Relaxed point defects in Te2SeO7 (Pmn21)

Each is one defect in a periodic cell, named by the atoms that it adds and removes. Nearby atoms may have rearranged, and its site needn't be the most stable one. Unless it was free, the lattice is the bulk crystal's, which may come from another functional.

N in place of one Se atom (NO56Se7Te16, charge -1), loosely relaxed in r2SCAN+rVV10:
80
Lattice="8.5759 -7.3708 0 -8.5759 -7.3708 0 0 -7.3708 -9.5357" pbc="T T T"
Te 1.796 -13.535 -9.512
Te 6.893 -13.424 -9.347
Te -6.767 -13.02 -9.277
O -4.206 -12.223 -9.302
O 4.364 -12.331 -9.122
O 0.021 -14.005 -8.893
O 0.047 -21.253 -8.772
O 4.219 -16.908 -8.681
O -4.264 -17.009 -8.621
O 1.606 -18.823 -8.418
O -1.337 -11.595 -8.412
O 1.396 -11.598 -8.381
O -1.291 -18.742 -8.048
O 2.466 -14.254 -7.905
O -2.443 -14.135 -7.89
O 6.138 -14.151 -7.754
O -6.103 -13.963 -7.672
Se 0.023 -11.364 -7.463
Te 2.519 -8.476 -7.211
Te 2.46 -16.137 -7.122
Te -2.52 -16.009 -7.136
Te -2.565 -8.67 -7.093
N -0.548 -18.665 -7.016
O -0.008 -9.832 -6.892
O -0.179 -17.561 -6.606
O 4.22 -15.587 -6.493
O -4.27 -15.479 -6.535
O 8.335 -12.357 -6.404
O 0.015 -12.512 -6.264
O -5.666 -10.59 -5.992
O -2.942 -10.611 -6.035
O 2.886 -10.502 -6.007
O 5.617 -10.52 -6.003
O 1.749 -15.431 -5.503
O -1.836 -15.343 -5.489
O 1.872 -7.964 -5.48
O -1.947 -8.05 -5.409
Se -4.292 -10.814 -5.062
Se 4.237 -10.721 -5.079
Te -1.756 -13.454 -4.782
Te 1.736 -6.086 -4.817
Te 1.778 -13.576 -4.709
Te -1.849 -6.149 -4.725
O -4.321 -12.365 -4.535
O 4.264 -12.24 -4.463
O -0.04 -6.613 -4.243
O -0.022 -13.994 -4.112
O -4.262 -9.702 -3.853
O 4.301 -9.553 -3.891
O -1.354 -11.554 -3.672
O 1.315 -4.187 -3.656
O 1.378 -11.609 -3.632
O -1.42 -4.244 -3.614
O 2.417 -6.714 -3.166
O 2.433 -14.194 -3.067
O -2.476 -14.051 -3.123
O -2.441 -6.792 -3.054
Se 0.009 -11.341 -2.716
Se -0.036 -4.019 -2.697
Te 2.526 -8.603 -2.452
Te -2.527 -8.693 -2.325
Te 6.061 -8.514 -2.346
O 0.026 -9.783 -2.209
Te -6.112 -8.672 -2.167
O -0.062 -2.513 -2.065
O 4.268 -8.053 -1.778
O -4.256 -8.2 -1.684
O -0.033 -12.427 -1.474
O 0.014 -5.204 -1.533
O 2.993 -10.519 -1.361
O -5.573 -10.704 -1.215
O -2.846 -10.604 -1.152
O 5.707 -10.411 -1.193
O 1.803 -7.983 -0.81
O -1.789 -8.02 -0.705
O 6.718 -7.838 -0.691
O -6.663 -8.092 -0.541
Se 4.301 -10.693 -0.34
Se -4.236 -10.831 -0.24
Te -1.741 -6.14 -0.002

N in place of one Se atom (NO56Se7Te16, charge +1), loosely relaxed in r2SCAN+rVV10:
80
Lattice="8.5759 -7.3708 0 -8.5759 -7.3708 0 0 -7.3708 -9.5357" pbc="T T T"
Te -6.806 -13.482 -9.502
Te 6.888 -13.539 -9.467
Te -1.729 -13.446 -9.51
Te 1.826 -13.405 -9.476
O -4.242 -12.237 -9.282
O 4.234 -12.199 -9.155
O 0.045 -13.941 -8.899
O 0.05 -21.385 -8.796
O -4.358 -16.869 -8.613
O 4.353 -16.924 -8.649
O 1.116 -18.642 -8.429
O -1.356 -11.541 -8.35
O 1.393 -11.51 -8.354
O -1.068 -18.763 -8.202
N 0.033 -18.211 -7.973
O 6.177 -14.32 -7.854
O -5.992 -14.062 -7.901
O -2.394 -14.131 -7.881
O 2.509 -14.015 -7.815
Se 0.02 -11.315 -7.428
O 0.043 -17.162 -7.265
Te -2.467 -16.027 -7.188
Te 2.49 -15.929 -7.168
Te -2.554 -8.726 -7.047
Te 2.611 -8.51 -7.042
O -0.004 -9.807 -6.804
O -4.183 -15.446 -6.485
O 4.272 -15.592 -6.403
O 0.024 -12.501 -6.254
O -5.993 -10.477 -6.096
O -3.292 -11.03 -6.046
O 5.692 -10.5 -6.008
O 2.948 -10.418 -5.929
O 0.507 -5.519 -5.872
O -1.688 -15.367 -5.576
O 1.781 -15.298 -5.524
O -1.814 -8.086 -5.413
O 2.099 -7.777 -5.325
Se -4.701 -11.013 -5.21
O -5.123 -12.678 -4.977
Se 4.342 -10.712 -5.047
Te -1.736 -13.5 -4.866
Te 1.763 -13.437 -4.749
Te -1.581 -6.209 -4.728
O 4.322 -12.24 -4.486
Te 1.611 -6.092 -4.537
O -0.012 -13.954 -4.132
O -4.508 -10.182 -3.81
O 4.359 -9.555 -3.838
O -0.025 -6.807 -3.736
O -1.401 -11.597 -3.628
O 1.405 -4.29 -3.576
O -1.325 -4.212 -3.643
O 1.338 -11.597 -3.526
O -2.564 -14.125 -3.262
O 2.447 -14.122 -3.115
O -2.525 -6.77 -3.144
O 2.463 -6.659 -2.945
Se -0.011 -3.938 -2.675
Se -0.069 -11.415 -2.642
Te 6.049 -8.571 -2.473
Te -6.064 -8.615 -2.393
Te -2.5 -8.605 -2.38
Te 2.545 -8.592 -2.282
O 0.078 -2.368 -2.256
O -0.072 -9.925 -1.972
O -4.293 -8.161 -1.813
O 4.338 -8.086 -1.729
O -0.086 -12.633 -1.482
O 0.009 -4.965 -1.394
O -5.706 -10.482 -1.182
O 2.979 -10.473 -1.23
O 5.728 -10.475 -1.246
O -2.934 -10.493 -1.135
O 6.84 -7.859 -0.85
O -1.824 -7.954 -0.745
O -6.721 -7.91 -0.737
O 1.942 -7.955 -0.607
Se -4.333 -10.69 -0.25
Se 4.366 -10.705 -0.312

N in place of one Se atom (NO56Se7Te16, charge +3), loosely relaxed in r2SCAN+rVV10:
80
Lattice="8.5759 -7.3708 0 -8.5759 -7.3708 0 0 -7.3708 -9.5357" pbc="T T T"
Te -1.875 -13.406 -9.452
Te 6.839 -13.347 -9.376
O 4.263 -12.3 -9.256
O -0.099 -13.972 -8.882
O -4.458 -12.107 -8.945
O -0.004 -21.336 -8.758
O -4.378 -16.974 -8.639
O 3.835 -16.722 -8.499
O -0.596 -18.169 -8.431
O -1.399 -11.576 -8.353
O 1.358 -11.644 -8.279
O 1.507 -18.737 -8.239
N 0.564 -17.964 -8.154
O -6.102 -14.406 -7.951
O 2.364 -14.419 -7.995
O -2.584 -14.031 -7.81
O 0.813 -16.712 -7.699
O 6.1 -13.953 -7.733
Se -0.037 -11.366 -7.407
Te -2.527 -15.95 -7.199
Te 2.545 -8.784 -7.073
Te 2.639 -16.02 -7.044
Te -2.495 -8.414 -7.01
O -0.047 -9.829 -6.842
O -4.282 -15.641 -6.408
O 4.291 -15.37 -6.376
O -0.066 -12.512 -6.191
O 5.985 -10.522 -6.176
O -5.691 -10.398 -6.144
O -2.938 -10.442 -6.059
O 3.295 -11.06 -5.933
O -0.491 -5.485 -5.838
O -1.764 -15.364 -5.563
O 1.725 -15.414 -5.537
O 1.744 -8.04 -5.513
O -1.953 -7.825 -5.296
Se 4.75 -11.025 -5.185
Se -4.289 -10.72 -5.142
O 5.175 -12.694 -4.938
Te 1.543 -6.158 -4.853
Te -1.804 -13.528 -4.793
Te 1.678 -13.472 -4.758
O -4.446 -12.274 -4.726
Te -1.576 -6.088 -4.483
O -0.048 -14.027 -4.119
O -4.34 -9.626 -3.909
O 4.634 -10.176 -3.779
O 0.079 -6.781 -3.734
O -1.436 -11.666 -3.551
O 1.311 -11.666 -3.614
O 1.341 -4.195 -3.65
O -1.391 -4.319 -3.494
O 2.592 -6.745 -3.312
O -2.564 -14.201 -3.172
O 2.435 -14.169 -3.152
O -2.441 -6.703 -2.925
Se -0.053 -11.452 -2.649
Te 2.422 -8.52 -2.554
Se 0.054 -3.97 -2.638
Te -6.083 -8.672 -2.473
Te 5.956 -8.561 -2.263
Te -2.552 -8.629 -2.243
O -0.063 -2.428 -2.144
O -0.028 -9.941 -2.039
O 4.154 -8.142 -1.784
O -4.376 -8.15 -1.75
O -0.013 -12.637 -1.457
O 0.049 -5.061 -1.385
O -5.716 -10.567 -1.257
O -2.959 -10.512 -1.174
O 2.753 -10.519 -1.171
O 1.569 -7.899 -0.989
O 5.502 -10.283 -0.792
O -6.914 -8.043 -0.835
O -1.995 -7.961 -0.574
O 6.543 -7.697 -0.632
Se -4.368 -10.771 -0.294
Se 4.024 -10.663 -0.142
Te -6.847 -6.317 -0.02
Te 1.635 -6.154 -0.042

N in place of one Se atom (NO56Se7Te16, atomic moments summing to 0.9 μB), loosely relaxed in r2SCAN+rVV10:
80
Lattice="8.5759 -7.3708 0 -8.5759 -7.3708 0 0 -7.3708 -9.5357" pbc="T T T"
Te 1.775 -13.517 -9.521
Te 6.848 -13.45 -9.364
O -4.324 -12.352 -9.425
Te -6.827 -13.219 -9.261
O 4.326 -12.272 -9.174
O 0.005 -13.989 -8.89
O 0.008 -21.329 -8.756
O 4.191 -17.056 -8.637
O -4.255 -16.954 -8.603
O 1.604 -18.923 -8.534
O -1.363 -11.584 -8.396
O 1.377 -11.591 -8.357
O -1.302 -18.781 -8.094
O 2.46 -14.23 -7.91
O -2.466 -14.129 -7.899
O 6.099 -14.136 -7.766
O -6.111 -14.039 -7.69
Se -0.003 -11.363 -7.45
Te 2.452 -16.106 -7.152
N -0.537 -18.694 -7.077
Te -2.498 -15.987 -7.141
Te -2.577 -8.667 -7.085
Te 2.546 -8.575 -7.102
O -0.023 -9.838 -6.857
O -0.132 -17.589 -6.707
O 4.205 -15.577 -6.516
O -4.247 -15.483 -6.494
O 8.35 -12.377 -6.454
O -0.014 -12.523 -6.254
O -5.697 -10.57 -5.993
O -2.958 -10.571 -5.978
O 2.924 -10.497 -5.981
O 5.654 -10.521 -5.993
O 1.73 -15.4 -5.539
O -1.785 -15.335 -5.503
O -1.96 -8.019 -5.415
O 1.925 -7.972 -5.409
Se 4.294 -10.723 -5.052
Se -4.335 -10.777 -5.044
Te 1.768 -13.528 -4.797
Te 1.759 -6.069 -4.764
Te -1.747 -13.473 -4.742
Te -1.827 -6.121 -4.723
O -4.354 -12.316 -4.486
O 4.287 -12.246 -4.458
O -0.026 -6.605 -4.241
O 0.015 -13.989 -4.112
O 4.323 -9.556 -3.868
O -4.324 -9.64 -3.844
O -1.343 -11.61 -3.572
O 1.389 -11.616 -3.643
O -1.391 -4.21 -3.615
O 1.337 -4.176 -3.638
O 2.529 -14.151 -3.177
O -2.451 -14.113 -3.096
O -2.417 -6.768 -3.053
O 2.409 -6.689 -3.104
Se 0.051 -11.398 -2.668
Se -0.019 -3.99 -2.681
Te 2.51 -8.603 -2.422
Te -2.506 -8.667 -2.343
Te -6.056 -8.553 -2.272
Te 6.044 -8.572 -2.311
O 0.047 -9.86 -2.111
O -0.029 -2.482 -2.054
O -4.249 -8.131 -1.713
O 4.259 -8.078 -1.746
O 0.068 -12.546 -1.463
O 0.009 -5.177 -1.518
O 2.937 -10.519 -1.368
O -5.642 -10.535 -1.163
O -2.896 -10.544 -1.184
O 5.657 -10.486 -1.183
O 1.794 -7.983 -0.777
O -1.793 -8.006 -0.715
O -6.671 -7.83 -0.655
O 6.685 -7.881 -0.649
Se 4.237 -10.776 -0.354
Se -4.271 -10.754 -0.249
Te -1.753 -6.124 -0.005

N in place of one Se atom (NO56Se7Te16, charge +2, atomic moments summing to 0.9 μB), loosely relaxed in r2SCAN+rVV10:
80
Lattice="8.5759 -7.3708 0 -8.5759 -7.3708 0 0 -7.3708 -9.5357" pbc="T T T"
Te -6.87 -13.591 -9.495
Te 6.817 -13.46 -9.473
Te -1.852 -13.403 -9.468
O 4.238 -12.248 -9.257
O -4.307 -12.171 -9.091
O -0.07 -13.95 -8.896
O -0.036 -21.366 -8.781
O -4.345 -16.925 -8.641
O 4.195 -16.832 -8.564
O -0.927 -18.487 -8.446
O -1.401 -11.536 -8.351
O 1.357 -11.596 -8.316
O 1.24 -18.749 -8.192
N 0.189 -18.099 -8.079
O -6.154 -14.348 -7.881
O 2.385 -14.241 -7.941
O 6.027 -14.034 -7.85
O -2.547 -14.015 -7.812
O 0.251 -16.931 -7.538
Se -0.03 -11.338 -7.419
Te -2.506 -15.92 -7.17
Te 2.531 -16.031 -7.115
Te 2.552 -8.749 -7.06
Te -2.572 -8.48 -7.028
O -0.015 -9.816 -6.824
O -4.276 -15.607 -6.401
O 4.221 -15.419 -6.432
O -0.045 -12.504 -6.224
O -5.699 -10.467 -6.051
O 6.002 -10.488 -6.136
O 3.306 -11.05 -6.02
O -2.948 -10.429 -5.968
O -0.487 -5.511 -5.856
O 1.693 -15.376 -5.555
O -1.789 -15.31 -5.521
O 1.788 -8.076 -5.45
O -2.045 -7.796 -5.319
Se 4.732 -11.026 -5.214
Se -4.326 -10.711 -5.073
O 5.155 -12.695 -4.989
Te 1.71 -13.476 -4.811
Te 1.564 -6.199 -4.775
Te -1.783 -13.458 -4.748
O -4.38 -12.253 -4.568
Te -1.595 -6.093 -4.519
O -0.014 -13.974 -4.115
O -4.359 -9.58 -3.857
O 4.559 -10.203 -3.803
O 0.042 -6.803 -3.732
O 1.37 -11.622 -3.622
O -1.401 -4.302 -3.552
O 1.331 -4.206 -3.637
O -1.37 -11.61 -3.526
O 2.516 -14.135 -3.213
O 2.544 -6.769 -3.201
O -2.485 -14.137 -3.114
O -2.461 -6.675 -2.943
Se 0.023 -3.949 -2.66
Se 0.029 -11.426 -2.637
Te -6.065 -8.606 -2.464
Te 2.472 -8.58 -2.443
Te 6.027 -8.605 -2.359
Te -2.551 -8.601 -2.265
O -0.083 -2.39 -2.209
O 0.05 -9.93 -1.985
O 4.248 -8.161 -1.805
O -4.353 -8.106 -1.735
O 0.055 -12.636 -1.47
O 0.001 -5.001 -1.39
O -5.73 -10.492 -1.23
O -2.979 -10.489 -1.215
O 2.862 -10.497 -1.137
O 5.643 -10.423 -1.064
O -6.869 -7.926 -0.835
O 1.735 -7.943 -0.825
O 6.668 -7.864 -0.701
O -1.965 -7.955 -0.592
Se -4.366 -10.72 -0.297
Se 4.227 -10.682 -0.218
Te 1.684 -6.102 -0.014

Cu in place of one Te atom (CuO56Se8Te15, charge -3), loosely relaxed in r2SCAN+rVV10:
80
Lattice="8.5759 -7.3708 0 -8.5759 -7.3708 0 0 -7.3708 -9.5357" pbc="T T T"
Te 6.881 -13.581 -9.474
Te 1.787 -13.5 -9.509
O -4.262 -12.302 -9.308
O 4.285 -12.268 -9.311
Cu -7.047 -13.411 -9.231
O 0.009 -13.982 -8.899
O -4.216 -16.974 -8.651
O 4.276 -16.987 -8.688
O -0.312 -6.876 -8.488
O 1.375 -18.92 -8.411
O -1.362 -11.573 -8.439
O 1.364 -11.58 -8.432
O -1.382 -18.93 -8.333
O 5.661 -14.174 -8.066
O -2.439 -14.157 -7.904
O 2.443 -14.141 -7.857
O -6.146 -13.941 -7.576
Se 0.032 -18.699 -7.479
Se -0.001 -11.331 -7.493
Te -2.566 -8.539 -7.255
Te 2.517 -8.374 -7.213
Te -2.489 -16.02 -7.052
Te 2.482 -16.017 -7.051
O 0.033 -17.155 -6.9
O -0.001 -9.804 -6.932
O 4.271 -15.574 -6.454
O -4.255 -15.512 -6.471
O -0.006 -12.474 -6.291
O 0.031 -5.026 -6.194
O 2.895 -10.644 -6.056
O -5.655 -10.558 -5.965
O -2.912 -10.57 -6.026
O 5.648 -10.566 -5.97
O -1.815 -7.87 -5.635
O -1.825 -15.361 -5.436
O 1.829 -15.329 -5.44
O 1.874 -8.031 -5.407
Se -4.252 -10.756 -5.064
Se 4.226 -10.798 -5.11
Te 1.782 -6.156 -4.781
Te -1.756 -6.058 -4.794
Te 1.77 -13.364 -4.686
Te -1.763 -13.344 -4.694
O -4.267 -12.285 -4.463
O 4.296 -12.318 -4.485
O -0.007 -6.6 -4.161
O 0.007 -13.95 -4.105
O 4.202 -9.657 -3.896
O -4.253 -9.612 -3.868
O -1.375 -11.635 -3.682
O -1.355 -4.191 -3.602
O 1.381 -4.162 -3.603
O 1.34 -11.651 -3.543
O -2.436 -6.785 -3.181
O -2.444 -14.089 -3.069
O 2.547 -14.021 -3.095
O 2.399 -6.779 -3.084
Se 0.023 -3.963 -2.677
Se 0.005 -11.6 -2.437
Te -2.487 -8.666 -2.411
Te 2.47 -8.675 -2.376
Te 6.02 -8.629 -2.441
Te -6.069 -8.421 -2.189
O -0.035 -2.449 -2.063
O 0.038 -10.007 -1.991
O 4.25 -8.144 -1.804
O -4.187 -8.098 -1.74
O 0.02 -5.138 -1.497
O -2.915 -10.535 -1.287
O 2.904 -10.545 -1.263
O 5.622 -10.542 -1.315
O -5.655 -10.475 -1.218
O 0.46 -12.772 -1.097
O -1.729 -7.995 -0.79
O 6.707 -8.05 -0.786
O 1.829 -8.01 -0.711
O -6.536 -7.727 -0.566
Se 4.28 -10.781 -0.34
Se -4.278 -10.729 -0.321
Te -1.766 -6.145 -0.007

Cu in place of one Te atom (CuO56Se8Te15, charge -1, atomic moments summing to 1.9 μB), loosely relaxed in r2SCAN+rVV10:
80
Lattice="8.5759 -7.3708 0 -8.5759 -7.3708 0 0 -7.3708 -9.5357" pbc="T T T"
Te 6.932 -13.572 -9.487
Te 1.763 -13.448 -9.513
Cu -6.856 -13.322 -9.281
O 4.319 -12.24 -9.253
O -0.01 -13.939 -8.886
O 0.001 -21.419 -8.739
O 4.14 -17.32 -8.615
O -4.211 -16.927 -8.616
O 1.378 -18.932 -8.459
O -1.367 -18.95 -8.424
O -1.394 -11.569 -8.423
O 1.339 -11.56 -8.351
O -2.502 -14.132 -7.954
O 2.436 -14.149 -7.89
O 6.098 -14.131 -7.859
O -6.088 -13.928 -7.627
Se 0.019 -18.721 -7.518
Se -0.052 -11.346 -7.45
Te -2.516 -8.633 -7.153
Te 2.54 -8.402 -7.187
Te -2.498 -15.985 -7.145
Te 2.498 -16.036 -7.144
O 0.038 -17.179 -6.963
O -0.081 -9.816 -6.872
O 4.277 -15.535 -6.578
O -4.235 -15.463 -6.483
O 0.019 -5.067 -6.265
O -0.062 -12.491 -6.243
O 2.939 -10.517 -6.058
O -5.652 -10.526 -5.968
O 5.69 -10.483 -5.993
O -2.901 -10.519 -5.944
O -1.742 -15.315 -5.529
O 1.858 -15.344 -5.503
O -1.835 -7.982 -5.516
O 1.913 -7.954 -5.426
Se 4.278 -10.725 -5.116
Se -4.283 -10.708 -5.02
Te 1.829 -13.456 -4.796
Te -1.746 -6.094 -4.784
Te 1.803 -6.071 -4.77
Te -1.696 -13.529 -4.641
O 4.323 -12.265 -4.551
O -4.289 -12.223 -4.407
O 0.026 -6.583 -4.166
O 0.097 -14.009 -4.104
O 4.268 -9.601 -3.885
O -4.295 -9.529 -3.856
O 1.398 -11.568 -3.683
O -1.368 -4.195 -3.613
O 1.369 -4.139 -3.608
O -1.295 -11.764 -3.343
O 2.633 -14.027 -3.188
O -2.414 -6.77 -3.152
O 2.487 -6.672 -3.101
O -2.34 -14.305 -3.03
Se 0.002 -3.968 -2.68
Se 0.16 -11.459 -2.561
Te -2.476 -8.648 -2.398
Te 2.468 -8.57 -2.414
Te 6.002 -8.764 -2.267
Te -6.021 -8.385 -2.201
O 0.068 -9.921 -2.015
O -0.052 -2.466 -2.039
O 4.24 -8.171 -1.715
O -4.17 -8.06 -1.707
O 0.004 -5.156 -1.508
O 0.37 -12.614 -1.382
O 5.406 -10.801 -1.253
O 2.695 -10.449 -1.326
O -2.907 -10.496 -1.247
O -5.645 -10.429 -1.159
O -1.688 -7.972 -0.799
O 1.775 -7.914 -0.771
O 6.654 -8.132 -0.603
O -6.54 -7.639 -0.599
Se 3.986 -10.942 -0.391
Se -4.26 -10.708 -0.278
O -4.876 -5.164 -0.064
Te -1.76 -6.131 -0.038

Cu in place of one Te atom (CuO56Se8Te15, charge +1), loosely relaxed in r2SCAN+rVV10:
80
Lattice="8.5759 -7.3708 0 -8.5759 -7.3708 0 0 -7.3708 -9.5357" pbc="T T T"
Te 1.799 -13.469 -9.488
O 4.413 -12.349 -9.338
Cu -6.49 -13.197 -9.237
O -0.172 -7.284 -8.995
O 0.011 -13.877 -8.839
O 4.229 -17.375 -8.586
O -1.123 -19.187 -8.502
O -4.282 -17.107 -8.514
O -1.296 -11.424 -8.398
O 1.672 -18.983 -8.309
O 1.454 -11.577 -8.342
O -7.854 -13.944 -8.242
O 2.459 -14.153 -7.851
O 6.031 -14.136 -7.875
O -2.489 -14.043 -7.947
Se 0.176 -18.793 -7.534
Se 0.06 -11.321 -7.449
O 0.079 -17.207 -7.152
Te -2.529 -15.869 -7.195
Te 2.524 -16.032 -7.093
Te 2.494 -8.783 -7.054
Te -2.514 -8.649 -7.128
O 0.215 -9.782 -6.859
O -4.325 -15.414 -6.59
O 4.308 -15.531 -6.516
O -0.028 -12.44 -6.229
O 0.126 -5.008 -6.175
O 2.885 -10.47 -6.07
O 5.655 -10.501 -6.086
O -5.625 -10.504 -5.882
O -2.875 -10.477 -5.871
O 1.836 -15.357 -5.469
O -1.854 -15.294 -5.524
O -1.756 -7.947 -5.54
O 1.854 -7.91 -5.52
Se 4.333 -10.72 -5.129
Se -4.255 -10.659 -4.935
Te 1.765 -13.457 -4.766
Te -1.711 -6.091 -4.774
Te 1.817 -6.01 -4.665
Te -1.746 -13.459 -4.639
O 4.245 -12.253 -4.607
O -4.249 -12.166 -4.298
O 0.033 -14.016 -4.098
O 0.044 -6.567 -4.119
O 4.226 -9.562 -3.964
O -4.271 -9.454 -3.789
O 1.35 -11.613 -3.612
O -1.354 -4.174 -3.612
O 1.386 -4.161 -3.574
O -1.348 -11.738 -3.363
O 2.615 -14.024 -3.155
O -2.429 -6.761 -3.166
O -2.427 -14.249 -3.038
O 2.449 -6.719 -3.036
Se -0.004 -3.939 -2.657
Se 0.089 -11.499 -2.506
Te -2.429 -8.627 -2.371
Te 2.378 -8.622 -2.351
Te 5.942 -8.735 -2.349
Te -5.95 -8.306 -2.1
O 0.042 -9.957 -1.955
O -0.039 -2.43 -2.045
O 4.178 -8.231 -1.743
O -4.098 -8.03 -1.636
O 0.012 -5.125 -1.482
O 0.248 -12.661 -1.348
O 5.435 -10.784 -1.336
O 2.704 -10.51 -1.278
O -5.58 -10.494 -1.192
O -2.82 -10.448 -1.134
O -1.631 -7.882 -0.79
O 1.742 -7.973 -0.695
O 6.482 -8.131 -0.637
O -6.35 -7.505 -0.477
Se 4.065 -10.919 -0.41
Se -4.227 -10.774 -0.284
Te -1.705 -6.054 -0.053
O -4.721 -5.193 -0.106
Te 6.733 -6.231 -0.022

Cu in place of one Te atom (CuO56Se8Te15, charge -2, atomic moments summing to 1 μB), loosely relaxed in r2SCAN+rVV10:
80
Lattice="8.5759 -7.3708 0 -8.5759 -7.3708 0 0 -7.3708 -9.5357" pbc="T T T"
Te 1.76 -13.467 -9.528
Te 6.935 -13.527 -9.492
O -4.815 -12.5 -9.47
O 4.299 -12.236 -9.255
Cu -6.793 -13.274 -9.22
O -0.011 -13.964 -8.898
O 0.001 -21.342 -8.816
O 4.132 -17.239 -8.622
O -4.173 -16.932 -8.615
O 1.388 -18.883 -8.468
O -1.37 -18.905 -8.407
O -1.404 -11.587 -8.423
O 1.327 -11.562 -8.389
O -2.484 -14.194 -7.966
O 2.426 -14.139 -7.888
O 6.08 -14.119 -7.859
Se 0.037 -18.698 -7.523
Se -0.051 -11.354 -7.471
O -6.215 -13.941 -7.219
Te -2.539 -8.607 -7.18
Te -2.461 -16.053 -7.145
Te 2.48 -16.025 -7.125
O 0.046 -17.155 -6.953
Te 2.564 -8.402 -7.048
O -0.073 -9.828 -6.884
O 4.262 -15.521 -6.565
O -4.162 -15.513 -6.432
O -0.046 -12.509 -6.273
O 0.034 -5.033 -6.263
O 2.99 -10.586 -6.053
O 5.73 -10.552 -5.986
O -5.671 -10.534 -5.98
O -2.932 -10.524 -5.99
O -1.674 -15.368 -5.543
O 1.85 -15.333 -5.479
O -1.848 -7.992 -5.532
O 2.024 -8.105 -5.207
Se 4.322 -10.79 -5.102
Se -4.293 -10.726 -5.043
Te 1.809 -13.436 -4.771
Te 1.846 -6.153 -4.821
Te -1.716 -6.098 -4.812
Te -1.727 -13.555 -4.713
O -4.286 -12.252 -4.452
O 4.358 -12.332 -4.538
O 0.041 -6.633 -4.234
O 0.062 -13.976 -4.108
O 4.303 -9.676 -3.871
O -4.315 -9.564 -3.866
O 1.342 -11.527 -3.741
O -1.375 -11.657 -3.577
O -1.356 -4.216 -3.622
O 1.373 -4.113 -3.584
O -2.382 -6.77 -3.171
O -2.369 -14.29 -3.082
O 2.561 -13.988 -3.13
O 2.46 -6.68 -3.052
Se 0.032 -11.371 -2.7
Se 0.008 -3.985 -2.675
Te -2.483 -8.647 -2.442
Te 2.481 -8.561 -2.417
Te 6.02 -8.754 -2.269
O -0.016 -9.807 -2.206
Te -6.039 -8.354 -2.121
O -0.102 -2.503 -1.985
O 4.258 -8.172 -1.72
O -4.16 -8.04 -1.735
O 0.157 -12.464 -1.482
O -0.004 -5.199 -1.522
O -2.914 -10.514 -1.273
O 2.723 -10.492 -1.326
O 5.433 -10.783 -1.216
O -5.646 -10.406 -1.14
O -1.68 -7.988 -0.835
O 1.797 -7.948 -0.744
O 6.68 -8.104 -0.63
O -6.417 -7.597 -0.5
Se 4.005 -10.922 -0.359
Se -4.253 -10.703 -0.279
Te -1.763 -6.165 -0.049

Cu in place of one Te atom (CuO56Se8Te15, atomic moments summing to 1 μB), loosely relaxed in r2SCAN+rVV10:
80
Lattice="8.5759 -7.3708 0 -8.5759 -7.3708 0 0 -7.3708 -9.5357" pbc="T T T"
Te 6.949 -13.574 -9.489
Te 1.758 -13.413 -9.521
Cu -6.843 -13.326 -9.307
O 4.31 -12.237 -9.28
O -0.009 -13.915 -8.89
O 0.056 -21.388 -8.754
O 4.114 -17.543 -8.559
O -4.21 -16.933 -8.605
O 1.403 -19 -8.494
O -1.352 -18.961 -8.446
O -1.413 -11.562 -8.394
O 1.331 -11.535 -8.33
O -2.5 -14.14 -7.954
O 2.43 -14.107 -7.89
O 6.215 -14.143 -7.821
O -6.045 -13.964 -7.609
Se 0.035 -18.757 -7.544
Se -0.065 -11.339 -7.435
Te -2.481 -16 -7.164
Te 2.503 -16.001 -7.179
Te -2.502 -8.66 -7.116
Te 2.568 -8.449 -7.125
O 0.104 -17.198 -7.046
O -0.099 -9.819 -6.828
O 4.281 -15.503 -6.619
O -4.203 -15.477 -6.465
O 0.043 -5.075 -6.276
O -0.069 -12.503 -6.235
O -5.689 -10.482 -5.957
O 2.968 -10.504 -6.024
O 5.719 -10.495 -6.001
O -2.936 -10.467 -5.858
O -1.688 -15.337 -5.557
O 1.831 -15.325 -5.544
O -1.858 -7.983 -5.473
O 1.949 -7.969 -5.38
Se 4.324 -10.723 -5.096
Se -4.349 -10.663 -4.978
Te 1.796 -13.436 -4.837
Te -1.727 -6.079 -4.768
Te -1.706 -13.557 -4.67
Te 1.831 -6.068 -4.748
O 4.349 -12.261 -4.531
O -4.344 -12.16 -4.334
O 0.047 -6.577 -4.153
O 0.088 -14.007 -4.112
O 4.321 -9.588 -3.87
O -4.385 -9.448 -3.829
O 1.373 -11.58 -3.689
O -1.343 -4.167 -3.634
O 1.397 -4.14 -3.607
O -1.335 -11.774 -3.395
O 2.631 -14.072 -3.241
O -2.339 -14.365 -3.052
O -2.385 -6.739 -3.121
O 2.499 -6.67 -3.069
Se 0.022 -3.925 -2.698
Se 0.108 -11.446 -2.597
Te -2.458 -8.622 -2.396
Te 2.475 -8.57 -2.383
Te 6.001 -8.78 -2.244
Te -5.973 -8.361 -2.195
O 0.014 -9.894 -2.085
O -0.008 -2.39 -2.125
O 4.247 -8.199 -1.661
O -4.157 -8.017 -1.677
O 0.002 -5.075 -1.492
O 0.31 -12.579 -1.401
O 5.333 -10.938 -1.276
O -2.908 -10.477 -1.255
O 2.637 -10.463 -1.305
O -5.65 -10.388 -1.158
O -1.679 -7.965 -0.789
O 1.782 -7.902 -0.745
O 6.679 -8.135 -0.59
O -6.611 -7.6 -0.632
Se 3.921 -11.038 -0.413
Se -4.256 -10.697 -0.287
O -5.001 -5.303 -0.21
Te -1.762 -6.115 -0.033
